Relaxed structures from a DFT study of an O vacancy holding one H in amorphous In-Zn oxide (In:Zn = 1:3)

They can include metastable forms and reference structures, such as a clean host or a free molecule. Learned potentials proposed many of the starting structures, and made any amorphous part.

A periodic cell (HIn18O80Zn54, charge -1), relaxed in HSE06:
153
Lattice="12.3486 0 0 0 12.3486 0 0 0 12.3486" pbc="T T T"
Zn 2.644 0.646 0.045
O 7.233 10.858 0.062
O 3.443 5.165 0.156
O 5.989 6.868 0.152
In 12.304 11.608 0.157
In 5.836 1.959 0.313
In 7.031 8.727 0.318
O 7.883 1.383 0.43
In 11.614 2.312 0.473
O 0.981 7.421 0.487
O 11.421 9.845 0.549
O 4.513 0.138 0.567
O 2.918 2.589 0.671
O 0.83 0.945 1.013
O 8.927 7.969 1.055
Zn 12.258 5.928 1.227
Zn 4.432 6.426 1.254
Zn 4.255 3.749 1.498
O 0.308 4.046 1.497
O 7.966 5.057 1.531
O 3.368 8.139 1.554
Zn 9.674 4.066 1.708
Zn 9.917 9.643 1.67
O 9.003 11.422 1.938
Zn 7.033 11.185 2.017
Zn 9.043 1.065 2.089
Zn 1.439 8.285 2.131
O 10.444 2.349 2.288
In 1.667 2.583 2.414
O 6.57 9.219 2.422
Zn 4.013 12.112 2.39
Zn 6.71 3.933 2.509
Zn 8.843 6.603 2.521
H 7.547 2.482 2.637
O 0.042 6.87 3.1
In 4.662 8.592 3.113
O 4.82 6.325 3.243
O 5.904 12.233 3.162
O 2.644 0.851 3.326
O 3.378 3.657 3.289
O 10.122 5.164 3.272
O 0.904 9.636 3.331
O 3.814 10.495 3.438
O 11.684 12.265 3.494
O 9.949 9.447 3.615
Zn 6.924 1.401 3.725
Zn 1.114 11.742 3.771
Zn 7.975 9.119 3.915
Zn 11.321 1.722 3.984
Zn 9.987 11.473 3.989
O 8.718 0.799 4.114
In 12.142 5.018 4.068
O 0.5 3.011 4.189
O 8.113 7.229 4.231
Zn 3.826 2.096 4.415
O 7.202 4.539 4.373
Zn 6.403 6.338 4.379
In 11.69 8.473 4.371
Zn 3.562 5.247 4.463
Zn 5.223 11.09 4.668
Zn 2.39 9.535 4.759
Zn 9.172 4.585 4.934
O 3.895 8.32 5.033
O 5.704 2.04 5.097
O 1.7 5.295 5.208
O 6.729 9.953 5.263
O 1.704 11.238 5.584
O 0.898 8.533 5.839
Zn 8.883 1.447 5.927
O 10.877 1.641 5.916
Zn 1.55 3.378 5.871
O 10.971 4.789 5.876
O 9.727 11.243 5.945
O 10.409 7.859 6.019
In 6.481 3.716 6.147
O 2.98 2.094 6.186
O 4.516 4.586 6.226
Zn 5.404 8.725 6.189
O 6.33 6.964 6.259
Zn 1.552 6.833 6.419
Zn 8.298 7.541 6.388
Zn 5.672 0.762 6.55
O 8.582 3.364 6.52
O 4.565 11.563 6.485
Zn 2.738 0.168 6.578
Zn 7.88 10.913 6.571
Zn 10.192 9.548 6.913
Zn 0.899 10.196 7
Zn 11.016 12.337 7.021
O 7.566 0.464 7.061
Zn 10.725 6.273 7.242
In 11.216 3.176 7.283
Zn 3.856 3.144 7.623
In 4.983 6.164 7.618
O 8.356 9.287 7.635
O 0.946 3.36 7.806
O 8.785 6.302 7.842
O 2.92 6.475 7.846
O 11.533 10.614 7.816
O 0.192 6.473 7.935
O 4.809 8.755 8.026
O 1.791 0.073 8.245
O 5.188 1.711 8.167
O 6.48 4.279 8.172
Zn 5.005 10.643 8.256
O 11.173 1.35 8.522
Zn 1.621 5.126 8.619
In 8.507 4.316 8.708
O 1.6 9.369 8.674
Zn 3.132 8.197 8.799
O 10.587 4.386 8.855
Zn 0.139 8.068 8.896
In 7.062 0.924 9.094
In 0.759 1.517 9.318
O 6.606 11.199 9.29
O 3.594 3.94 9.416
Zn 7.665 6.99 9.351
Zn 8.138 9.975 9.499
Zn 4.077 1.037 9.601
O 5.736 6.396 9.553
O 8.575 2.229 9.665
Zn 11.058 10.586 9.751
O 3.97 11.371 9.764
Zn 5.456 4.327 9.92
In 1.942 11.041 9.884
Zn 10.142 0.928 10.097
O 11.264 8.699 10.141
O 9.329 11.438 10.154
O 0.093 11.86 10.402
O 1.184 5.252 10.54
O 2.513 1.501 10.57
O 8.448 5.582 10.59
In 11.407 4.675 10.739
O 8.004 8.404 10.685
O 5.76 1.042 10.76
O 3.09 7.94 10.752
O 0.195 2.841 10.933
Zn 5.021 7.593 10.856
In 2.362 3.581 11.243
In 5.512 11.326 11.27
O 6.504 3.666 11.404
Zn 8.395 2.861 11.537
Zn 9.356 7.149 11.543
Zn 2.211 6.499 11.656
O 5.124 9.357 11.791
Zn 11.888 8.264 11.884
O 10.575 0.611 12.049
O 11.055 6.334 11.989
O 10.081 3.643 12.125
Zn 7.164 5.369 12.108
O 2.068 10.889 12.058
Zn 8.85 11.927 12.146
Zn 3.199 9.306 12.284

A periodic cell (HIn18O80Zn54, charge +1), relaxed in r2SCAN:
153
Lattice="12.3486 0 0 0 12.3486 0 0 0 12.3486" pbc="T T T"
Zn 2.717 0.588 0.003
O 3.176 5.206 0.147
O 5.961 6.938 0.103
O 7.375 10.867 0.065
In 0 11.641 0.196
In 5.588 1.976 0.31
In 7.079 8.729 0.328
O 11.075 10.025 0.29
In 11.638 2.331 0.421
O 0.918 7.551 0.429
O 4.552 0.043 0.57
O 3.38 2.572 0.598
Zn 4.215 6.65 0.724
O 0.95 1.03 0.923
O 8.968 7.935 1.073
Zn 12.334 5.916 1.183
O 0.469 4.017 1.311
O 8.02 5.102 1.507
Zn 4.251 4.083 1.556
O 3.381 8.162 1.568
O 7.228 2.04 1.706
Zn 9.671 4.067 1.666
Zn 9.952 9.566 1.749
Zn 9.078 1.075 2.037
Zn 7.075 11.171 2.024
O 9.034 11.453 1.984
Zn 1.449 8.281 2.125
O 10.469 2.373 2.223
In 1.745 2.575 2.342
Zn 6.69 3.949 2.371
O 6.616 9.176 2.428
Zn 4.016 12.03 2.391
Zn 8.905 6.594 2.552
H 5.115 5.662 2.794
O 0.116 6.854 3.052
In 4.714 8.57 3.132
O 10.178 5.147 3.236
O 5.884 12.086 3.192
O 2.661 0.827 3.271
O 3.349 3.665 3.299
O 0.859 9.654 3.274
O 11.684 12.276 3.323
O 3.773 10.436 3.448
O 4.87 6.284 3.523
Zn 6.88 1.331 3.59
O 9.953 9.429 3.64
Zn 1.093 11.739 3.744
Zn 11.341 1.726 3.917
Zn 9.993 11.509 3.932
O 8.708 0.969 4.042
Zn 7.982 9.089 3.964
O 0.519 3.001 4.117
In 12.172 5.025 4.083
O 7.273 4.392 4.29
O 8.192 7.193 4.275
Zn 3.831 2.039 4.368
In 11.719 8.45 4.369
Zn 6.57 6.226 4.549
Zn 3.508 5.122 4.623
Zn 2.41 9.528 4.727
Zn 5.201 11.015 4.705
Zn 9.218 4.506 4.876
O 5.698 1.96 5.013
O 3.939 8.303 5.061
O 1.671 5.248 5.274
O 6.729 9.891 5.294
O 1.7 11.248 5.536
Zn 1.524 3.272 5.831
O 0.964 8.536 5.802
Zn 8.911 1.399 5.89
O 10.924 1.616 5.857
O 10.96 4.765 5.863
O 9.718 11.279 5.869
O 10.461 7.855 6.036
In 6.484 3.598 6.095
O 3 2.05 6.153
O 4.542 4.51 6.229
O 6.396 6.94 6.341
Zn 5.418 8.676 6.267
Zn 1.596 6.846 6.404
Zn 8.361 7.571 6.43
Zn 5.675 0.708 6.503
O 8.597 3.324 6.506
O 4.557 11.507 6.511
Zn 2.748 0.139 6.561
Zn 7.885 10.902 6.555
Zn 10.238 9.581 6.859
Zn 11.031 0.005 6.986
O 7.577 0.454 7.025
Zn 0.938 10.204 6.974
Zn 10.763 6.248 7.238
In 11.252 3.139 7.26
Zn 3.834 3.076 7.62
In 5.024 6.07 7.643
O 8.416 9.296 7.609
O 0.986 3.301 7.782
O 2.964 6.454 7.824
O 11.569 10.656 7.751
O 8.826 6.313 7.875
O 0.239 6.445 7.887
O 5.207 1.659 8.145
O 6.472 4.236 8.147
O 4.874 8.724 8.145
O 1.824 0.037 8.238
Zn 5.03 10.636 8.274
O 11.137 1.336 8.529
In 8.536 4.276 8.517
Zn 1.659 5.074 8.533
O 1.606 9.352 8.645
O 10.606 4.399 8.801
Zn 3.118 8.175 8.758
Zn 0.14 8.024 8.854
In 7.098 0.911 9.067
In 0.762 1.476 9.308
O 6.664 11.17 9.283
O 3.617 3.928 9.384
Zn 7.702 6.911 9.376
Zn 8.202 9.917 9.472
Zn 4.101 1.014 9.585
O 5.776 6.353 9.585
O 8.563 2.269 9.679
Zn 11.137 10.613 9.679
O 4.008 11.363 9.8
Zn 5.47 4.29 9.911
In 1.968 11.01 9.883
Zn 10.09 0.952 10.135
O 11.289 8.725 10.063
O 9.393 11.388 10.116
O 1.177 5.253 10.434
O 0.126 11.883 10.424
O 2.553 1.489 10.576
Zn 5.12 7.804 10.614
In 11.445 4.679 10.678
O 8.388 5.434 10.652
O 8.039 8.338 10.69
O 5.851 1.047 10.793
O 3.137 7.979 10.759
O 0.232 2.838 10.89
In 2.383 3.577 11.231
Zn 8.372 3.396 11.282
In 5.628 11.329 11.258
O 6.392 3.663 11.509
Zn 2.021 6.606 11.476
Zn 9.318 7.017 11.614
Zn 11.77 8.319 11.846
O 5.169 9.382 11.787
O 11.078 6.325 11.965
O 10.504 0.624 12.092
O 10.09 3.643 12.08
O 2.054 10.883 12.099
Zn 9.256 11.403 12.136
Zn 7.023 5.404 12.201
Zn 3.234 9.358 12.281

A periodic cell (HIn18O80Zn54, charge +1), relaxed in HSE06:
153
Lattice="12.3486 0 0 0 12.3486 0 0 0 12.3486" pbc="T T T"
Zn 2.713 0.594 0.003
O 3.177 5.209 0.142
O 5.96 6.947 0.097
O 7.381 10.86 0.059
In 0.007 11.643 0.145
In 5.582 1.977 0.307
In 7.082 8.73 0.321
O 11.096 10.033 0.308
In 11.637 2.318 0.417
O 0.912 7.532 0.434
O 4.551 0.051 0.569
O 3.37 2.573 0.593
Zn 4.211 6.662 0.714
O 0.934 1.01 0.926
O 8.962 7.94 1.078
Zn 12.331 5.902 1.185
O 0.466 3.996 1.305
O 8.032 5.097 1.501
Zn 4.229 4.08 1.556
O 3.381 8.172 1.562
O 7.209 2.03 1.708
Zn 9.685 4.061 1.658
Zn 9.949 9.576 1.753
Zn 7.074 11.167 2.016
O 9.031 11.455 1.983
Zn 9.067 1.078 2.056
Zn 1.445 8.269 2.122
O 10.471 2.361 2.211
In 1.733 2.572 2.341
Zn 6.696 3.948 2.369
O 6.61 9.173 2.418
Zn 4.026 12.047 2.398
Zn 8.897 6.582 2.558
H 5.126 5.683 2.793
O 0.099 6.84 3.065
In 4.71 8.59 3.111
O 10.182 5.132 3.241
O 5.888 12.078 3.197
O 2.658 0.84 3.263
O 3.323 3.669 3.296
O 0.862 9.635 3.283
O 3.773 10.442 3.436
O 11.689 12.283 3.39
O 4.87 6.3 3.51
Zn 6.871 1.324 3.595
O 9.964 9.431 3.646
Zn 1.098 11.733 3.756
Zn 11.334 1.737 3.928
Zn 9.995 11.51 3.943
O 8.701 0.977 4.049
Zn 7.98 9.083 3.958
O 0.51 3.013 4.11
In 12.164 5.022 4.097
O 7.265 4.407 4.293
O 8.189 7.196 4.279
Zn 3.823 2.058 4.366
In 11.724 8.445 4.365
Zn 3.505 5.126 4.61
Zn 6.563 6.237 4.553
Zn 2.414 9.524 4.721
Zn 5.199 11.002 4.704
Zn 9.216 4.501 4.878
O 5.695 1.974 5.018
O 3.963 8.324 5.035
O 1.667 5.251 5.267
O 6.735 9.891 5.294
O 1.713 11.237 5.547
Zn 1.523 3.277 5.824
O 0.966 8.519 5.792
Zn 8.903 1.399 5.899
O 10.908 1.643 5.877
O 10.964 4.761 5.873
O 9.706 11.302 5.883
O 10.471 7.87 6.031
O 2.997 2.055 6.148
In 6.479 3.612 6.081
O 4.546 4.517 6.224
Zn 5.421 8.672 6.267
Zn 1.585 6.831 6.414
O 6.388 6.934 6.352
Zn 8.355 7.576 6.45
Zn 5.669 0.73 6.512
O 8.577 3.333 6.496
O 4.573 11.518 6.51
Zn 2.754 0.138 6.564
Zn 7.877 10.912 6.559
Zn 10.226 9.598 6.847
Zn 11.04 0.013 6.985
O 7.563 0.464 7.039
Zn 0.939 10.169 6.958
Zn 10.768 6.26 7.22
In 11.262 3.145 7.276
Zn 3.84 3.076 7.618
In 5.022 6.06 7.641
O 8.416 9.303 7.611
O 11.582 10.653 7.731
O 0.98 3.306 7.776
O 2.972 6.456 7.822
O 8.833 6.302 7.877
O 0.235 6.447 7.899
O 6.475 4.23 8.134
O 4.878 8.741 8.141
O 5.195 1.66 8.162
O 1.88 0.083 8.268
Zn 5.034 10.649 8.282
O 11.16 1.337 8.533
In 8.534 4.269 8.49
Zn 1.661 5.074 8.545
O 1.628 9.359 8.644
O 10.588 4.367 8.822
Zn 3.137 8.173 8.762
Zn 0.167 8.031 8.862
In 7.073 0.922 9.07
In 0.767 1.482 9.319
O 6.667 11.186 9.294
O 3.608 3.929 9.386
Zn 7.703 6.889 9.387
Zn 8.197 9.919 9.479
Zn 4.083 0.996 9.591
O 5.77 6.349 9.567
O 8.549 2.259 9.665
Zn 11.149 10.605 9.661
O 4.013 11.354 9.819
Zn 5.469 4.287 9.903
In 1.978 11.018 9.866
Zn 10.082 0.945 10.117
O 11.321 8.728 10.071
O 9.41 11.374 10.114
O 1.168 5.241 10.44
O 0.141 11.88 10.394
O 2.546 1.506 10.586
Zn 5.136 7.803 10.616
In 11.444 4.663 10.684
O 8.372 5.426 10.664
O 8.031 8.329 10.69
O 5.85 1.041 10.803
O 3.152 7.959 10.762
O 0.234 2.836 10.895
In 2.382 3.579 11.234
Zn 8.375 3.402 11.258
In 5.635 11.335 11.265
O 6.385 3.652 11.506
Zn 2.019 6.596 11.479
Zn 9.302 6.988 11.636
O 5.181 9.392 11.783
Zn 11.764 8.316 11.858
O 11.075 6.31 11.959
O 10.525 0.617 12.07
O 10.096 3.628 12.072
O 2.05 10.879 12.07
Zn 9.267 11.405 12.132
Zn 6.994 5.389 12.217
Zn 3.243 9.36 12.26

A periodic cell (HIn18O80Zn54, charge +1), relaxed in r2SCAN:
153
Lattice="12.3486 0 0 0 12.3486 0 0 0 12.3486" pbc="T T T"
O 3.293 5.388 0.112
O 7.461 10.916 0.122
In 0.029 11.596 0.146
O 6.015 6.908 0.204
In 7.12 8.751 0.324
O 11.041 10.019 0.27
In 5.465 2.14 0.404
In 11.676 2.321 0.358
O 3.338 2.641 0.4
O 0.936 7.572 0.467
O 4.517 0.104 0.589
O 7.898 1.843 0.777
O 0.945 1 0.938
O 8.966 7.861 1.08
Zn 12.326 5.932 1.223
Zn 4.491 6.388 1.279
H 7.659 2.552 1.4
O 0.716 4.044 1.445
Zn 2.872 4.228 1.535
O 7.92 4.947 1.626
O 3.45 8.104 1.594
Zn 9.683 4.021 1.72
Zn 9.965 9.465 1.73
Zn 9.263 0.981 2.097
Zn 7.165 11.267 2.072
O 10.649 2.351 2.217
Zn 1.545 8.224 2.167
O 9.126 11.397 2.199
O 6.715 9.274 2.407
Zn 4.059 12.044 2.391
In 1.428 2.232 2.642
Zn 8.84 6.524 2.571
Zn 6.394 4.17 2.672
In 4.819 8.703 3.034
O 5.016 5.747 3.13
O 0.189 6.791 3.082
O 10.19 5.138 3.238
O 5.954 12.255 3.168
O 3.104 3.532 3.302
O 0.93 9.586 3.322
O 2.666 0.708 3.379
Zn 6.63 1.722 3.395
O 11.807 12.3 3.428
O 3.866 10.483 3.507
O 10.071 9.278 3.615
Zn 1.171 11.581 3.815
O 8.492 1.592 3.86
Zn 10.249 11.276 3.913
Zn 11.177 1.699 4.022
Zn 8.056 9.11 3.962
In 12.173 4.988 4.13
O 8.093 7.216 4.24
O 0.381 2.935 4.319
Zn 3.812 2.04 4.409
Zn 6.384 6.33 4.44
In 11.799 8.34 4.421
O 7.277 4.526 4.46
Zn 3.584 5.084 4.503
Zn 5.3 11.162 4.697
Zn 2.501 9.401 4.773
Zn 9.185 4.513 4.914
O 4.021 8.1 4.853
O 5.653 2.054 5.093
O 6.731 9.909 5.229
O 1.719 5.208 5.257
O 1.835 11.121 5.571
Zn 8.722 1.463 5.763
O 9.664 11.219 5.751
O 10.72 1.566 5.886
Zn 1.526 3.301 5.936
O 10.92 4.748 5.876
O 1.021 8.483 5.851
O 10.449 7.783 6.031
Zn 5.406 8.686 6.143
O 2.974 2.034 6.199
In 6.493 3.684 6.194
O 4.516 4.552 6.231
O 6.35 6.936 6.293
Zn 1.609 6.77 6.424
Zn 8.304 7.497 6.407
Zn 5.703 0.756 6.517
Zn 7.858 10.892 6.537
O 4.627 11.531 6.521
Zn 2.805 0.101 6.578
O 8.588 3.329 6.658
Zn 10.193 9.515 6.812
O 7.595 0.434 7.029
Zn 0.952 10.238 7.027
Zn 10.888 12.309 6.975
In 11.108 3.107 7.269
Zn 10.708 6.21 7.295
Zn 3.883 3.097 7.597
O 8.377 9.288 7.578
In 4.997 6.136 7.659
O 11.506 10.617 7.685
O 0.882 3.284 7.823
O 8.774 6.326 7.914
O 0.207 6.405 7.891
O 2.935 6.462 7.88
O 4.794 8.76 7.961
O 5.24 1.689 8.166
O 6.43 4.314 8.225
O 1.739 12.268 8.165
Zn 5.073 10.62 8.296
O 11.097 1.295 8.513
Zn 1.609 5.075 8.556
In 8.489 4.305 8.697
O 1.581 9.342 8.683
O 10.58 4.414 8.825
Zn 3.144 8.209 8.785
Zn 0.167 7.991 8.853
In 7.091 0.923 9.098
In 0.738 1.427 9.219
O 3.613 3.946 9.349
O 6.678 11.187 9.335
Zn 7.653 6.961 9.414
Zn 8.206 9.921 9.444
Zn 4.161 1.028 9.629
O 5.726 6.432 9.623
Zn 11.166 10.555 9.63
O 8.566 2.245 9.756
O 4.046 11.366 9.811
In 2.015 11.009 9.897
Zn 5.441 4.372 9.979
Zn 10.095 0.91 10.131
O 11.285 8.672 10.064
O 9.433 11.359 10.074
O 0.133 11.836 10.388
O 2.506 1.42 10.475
O 1.19 5.274 10.483
In 11.432 4.692 10.686
O 8.411 5.493 10.67
O 8.076 8.388 10.709
O 5.823 1.099 10.846
O 3.126 8.055 10.761
O 0.231 2.829 10.852
Zn 5.031 7.644 10.917
In 2.382 3.548 11.07
In 5.654 11.377 11.33
Zn 8.331 3.045 11.524
Zn 2.092 6.643 11.535
O 6.348 3.727 11.555
Zn 9.364 7.045 11.582
Zn 11.815 8.309 11.839
O 5.202 9.421 11.885
O 11.112 6.321 12.005
O 10.562 0.571 12.095
O 10.126 3.665 12.124
O 2.066 10.875 12.117
Zn 9.314 11.352 12.079
Zn 7.148 5.39 12.222
Zn 2.712 0.662 12.33
Zn 3.254 9.338 12.338

A periodic cell (HIn18O80Zn54, charge +1), relaxed in HSE06:
153
Lattice="12.3486 0 0 0 12.3486 0 0 0 12.3486" pbc="T T T"
O 3.307 5.397 0.135
O 7.47 10.905 0.113
In 0.033 11.6 0.109
O 6.02 6.918 0.203
In 7.123 8.751 0.315
O 11.06 10.027 0.286
In 5.452 2.152 0.412
In 11.675 2.309 0.352
O 3.336 2.648 0.371
O 0.932 7.551 0.474
O 4.511 0.113 0.587
O 7.929 1.837 0.777
O 0.933 0.988 0.944
O 8.961 7.867 1.081
Zn 12.322 5.921 1.225
Zn 4.492 6.412 1.288
H 7.639 2.53 1.388
O 0.717 4.025 1.435
Zn 2.855 4.213 1.52
O 7.923 4.943 1.617
O 3.452 8.132 1.59
Zn 9.678 3.998 1.721
Zn 9.96 9.473 1.733
Zn 9.271 0.984 2.101
Zn 7.169 11.261 2.06
O 10.669 2.34 2.21
Zn 1.54 8.221 2.159
O 9.126 11.397 2.206
O 6.705 9.27 2.394
Zn 4.07 12.08 2.4
In 1.407 2.234 2.644
Zn 8.83 6.509 2.575
Zn 6.377 4.186 2.653
In 4.806 8.752 3.014
O 5.007 5.751 3.129
O 0.163 6.775 3.095
O 10.184 5.115 3.245
O 5.965 12.249 3.169
O 3.086 3.53 3.295
O 0.933 9.571 3.329
O 2.652 0.726 3.37
Zn 6.661 1.697 3.427
O 3.86 10.51 3.501
O 11.806 12.304 3.484
O 10.08 9.277 3.62
Zn 1.175 11.579 3.821
O 8.524 1.596 3.879
Zn 10.246 11.271 3.922
Zn 11.171 1.703 4.042
Zn 8.046 9.1 3.951
In 12.156 4.987 4.147
O 8.085 7.214 4.243
O 0.373 2.947 4.311
Zn 3.804 2.054 4.406
O 7.261 4.519 4.447
Zn 6.378 6.324 4.446
In 11.802 8.336 4.416
Zn 3.574 5.077 4.493
Zn 5.299 11.158 4.698
O 4.043 8.129 4.824
Zn 2.499 9.399 4.77
Zn 9.178 4.485 4.912
O 5.651 2.064 5.096
O 6.734 9.911 5.226
O 1.708 5.21 5.252
O 1.839 11.114 5.578
Zn 8.73 1.467 5.791
O 1.018 8.471 5.842
O 9.659 11.241 5.763
O 10.722 1.592 5.914
Zn 1.523 3.302 5.929
O 10.921 4.74 5.888
O 10.459 7.797 6.025
Zn 5.409 8.682 6.142
O 2.972 2.039 6.195
In 6.487 3.699 6.181
O 4.516 4.553 6.231
O 6.337 6.928 6.302
Zn 1.599 6.761 6.433
Zn 8.293 7.501 6.422
Zn 5.699 0.783 6.535
Zn 7.855 10.902 6.532
O 4.638 11.552 6.518
Zn 2.803 0.1 6.577
O 8.564 3.345 6.647
Zn 10.181 9.529 6.803
O 7.584 0.442 7.044
Zn 0.954 10.21 7.015
Zn 10.903 12.316 6.977
In 11.129 3.116 7.29
Zn 10.711 6.221 7.277
Zn 3.887 3.096 7.598
O 8.374 9.295 7.576
In 4.995 6.122 7.656
O 11.516 10.612 7.67
O 0.884 3.286 7.821
O 8.779 6.319 7.913
O 0.205 6.407 7.904
O 2.944 6.463 7.875
O 4.798 8.784 7.956
O 5.232 1.694 8.19
O 6.434 4.311 8.213
O 1.758 12.291 8.177
Zn 5.069 10.638 8.302
O 11.117 1.3 8.519
Zn 1.609 5.082 8.569
In 8.489 4.305 8.681
O 1.603 9.349 8.681
O 10.569 4.39 8.845
Zn 3.164 8.208 8.784
Zn 0.191 7.999 8.861
In 7.074 0.93 9.105
In 0.741 1.427 9.223
O 6.676 11.204 9.347
O 3.605 3.942 9.354
Zn 7.65 6.946 9.42
Zn 8.196 9.925 9.447
O 5.718 6.429 9.607
Zn 11.177 10.548 9.616
Zn 4.161 1.018 9.653
O 8.553 2.235 9.747
O 4.045 11.363 9.828
In 2.018 11.019 9.88
Zn 5.443 4.367 9.969
Zn 10.09 0.903 10.116
O 11.314 8.674 10.072
O 9.446 11.348 10.067
O 0.143 11.834 10.369
O 2.495 1.423 10.473
O 1.19 5.258 10.496
In 11.433 4.678 10.693
O 8.4 5.483 10.667
O 8.07 8.38 10.707
O 3.136 8.039 10.758
O 5.825 1.095 10.861
O 0.231 2.824 10.855
Zn 5.04 7.638 10.92
In 2.374 3.538 11.058
In 5.66 11.383 11.337
Zn 8.331 3.034 11.518
O 6.344 3.717 11.55
Zn 2.106 6.63 11.55
Zn 9.354 7.026 11.591
Zn 11.814 8.309 11.853
O 5.215 9.431 11.877
O 11.11 6.309 11.996
O 10.579 0.565 12.079
O 10.136 3.654 12.12
O 2.057 10.872 12.091
Zn 9.325 11.349 12.065
Zn 7.131 5.381 12.22
Zn 2.704 0.666 12.328
Zn 3.263 9.344 12.309

A periodic cell (HIn18O80Zn54, charge +1), relaxed in r2SCAN:
153
Lattice="12.3486 0 0 0 12.3486 0 0 0 12.3486" pbc="T T T"
O 3.208 5.329 0.109
O 5.97 6.931 0.084
O 7.489 10.866 0.126
In 0.01 11.584 0.107
O 10.998 10.04 0.242
In 5.274 2.129 0.266
In 7.11 8.727 0.315
In 11.598 2.27 0.384
O 0.892 7.573 0.454
O 4.458 0.046 0.557
O 3.178 2.569 0.567
O 0.888 0.97 0.928
O 8.991 7.89 1.065
Zn 12.127 6.034 1.2
Zn 4.469 6.4 1.152
O 7.972 5.097 1.533
O 3.483 8.146 1.5
O 0.61 4.215 1.598
Zn 9.543 3.938 1.712
Zn 9.958 9.498 1.74
Zn 2.463 4.947 1.885
O 6.267 2.629 1.973
Zn 7.139 11.184 2.064
O 10.6 2.331 2.227
Zn 1.6 8.048 2.211
O 9.085 11.347 2.268
Zn 9.502 0.816 2.424
In 1.815 2.325 2.371
O 6.702 9.193 2.41
Zn 4.086 11.966 2.385
Zn 6.443 4.407 2.592
Zn 8.938 6.55 2.569
H 2.541 6.229 2.896
O 5.18 6.004 3.041
O 0.001 6.805 3.05
In 4.818 8.53 3.048
O 10.175 5.051 3.195
O 5.952 12.146 3.178
O 2.718 0.681 3.342
O 3.318 3.607 3.254
O 0.965 9.536 3.272
O 11.75 12.206 3.398
Zn 6.779 1.539 3.461
O 3.893 10.376 3.498
O 10.066 9.269 3.63
Zn 1.194 11.573 3.712
O 8.597 1.518 3.985
Zn 11.463 1.661 4.022
In 12.211 4.882 3.969
Zn 8.037 9.097 3.958
Zn 10.261 11.194 4.04
O 0.606 2.87 4.143
O 8.225 7.217 4.269
Zn 3.873 2.104 4.381
O 7.309 4.525 4.397
Zn 3.558 5.243 4.405
In 11.794 8.324 4.402
Zn 6.507 6.354 4.456
Zn 2.509 9.382 4.695
Zn 5.287 11.088 4.704
Zn 9.234 4.42 4.866
O 4.013 8.04 4.904
O 5.702 2.005 5.074
O 1.68 5.174 5.223
O 6.764 9.898 5.261
O 1.768 11.125 5.538
O 10.993 4.714 5.812
O 1.057 8.42 5.785
O 9.663 11.275 5.85
Zn 8.831 1.406 5.87
O 10.861 1.582 5.872
Zn 1.605 3.292 5.856
In 6.488 3.675 6.094
O 4.52 4.577 6.143
O 10.51 7.836 6.08
Zn 5.421 8.676 6.139
O 3.039 2.026 6.175
O 6.419 6.956 6.292
Zn 1.598 6.701 6.399
Zn 8.382 7.521 6.39
Zn 2.769 0.096 6.474
Zn 5.689 0.758 6.533
O 4.616 11.523 6.515
O 8.601 3.323 6.565
Zn 7.841 10.903 6.594
Zn 10.215 9.558 6.875
Zn 0.945 10.071 6.91
Zn 10.992 12.346 6.984
O 7.579 0.45 7.073
In 11.25 3.13 7.245
Zn 10.769 6.187 7.217
Zn 3.889 3.134 7.591
In 5.013 6.13 7.578
O 8.404 9.283 7.598
O 11.601 10.655 7.664
O 0.978 3.267 7.808
O 2.959 6.448 7.832
O 8.828 6.312 7.877
O 0.243 6.365 7.893
O 4.814 8.746 7.962
O 6.43 4.275 8.144
O 5.179 1.657 8.219
O 2.05 0.105 8.291
Zn 5.077 10.602 8.291
O 11.163 1.322 8.528
In 8.519 4.28 8.524
Zn 1.704 5.043 8.587
O 1.587 9.311 8.604
Zn 3.147 8.174 8.733
O 10.603 4.383 8.797
Zn 0.163 7.938 8.854
In 7.032 0.942 9.132
Zn 3.791 0.829 9.231
In 0.771 1.48 9.302
O 3.579 4.002 9.343
O 6.666 11.176 9.315
Zn 7.671 6.928 9.351
O 5.743 6.432 9.546
Zn 8.19 9.915 9.454
Zn 11.175 10.6 9.592
O 8.557 2.287 9.674
O 4.037 11.31 9.84
Zn 5.431 4.397 9.898
In 1.996 10.905 9.873
O 11.343 8.732 10.039
O 9.435 11.371 10.014
Zn 10.046 0.953 10.086
O 0.174 11.859 10.342
O 2.555 1.536 10.526
O 1.175 5.278 10.483
O 8.378 5.415 10.623
In 11.432 4.667 10.668
O 3.109 8.074 10.716
O 8.073 8.34 10.677
Zn 5.041 7.709 10.783
O 0.22 2.852 10.947
O 6.14 1.046 11.029
In 2.417 3.617 11.208
Zn 8.285 3.366 11.284
In 5.661 11.391 11.322
O 6.285 3.745 11.515
Zn 2.068 6.675 11.516
Zn 9.313 7.026 11.573
Zn 11.803 8.345 11.823
O 5.23 9.423 11.81
O 11.055 6.322 11.921
O 10.523 0.552 12.04
Zn 9.3 11.339 12.018
O 10.034 3.601 12.114
O 2.035 10.849 12.07
Zn 7.076 5.422 12.192
Zn 2.669 0.589 12.267
Zn 3.288 9.365 12.317
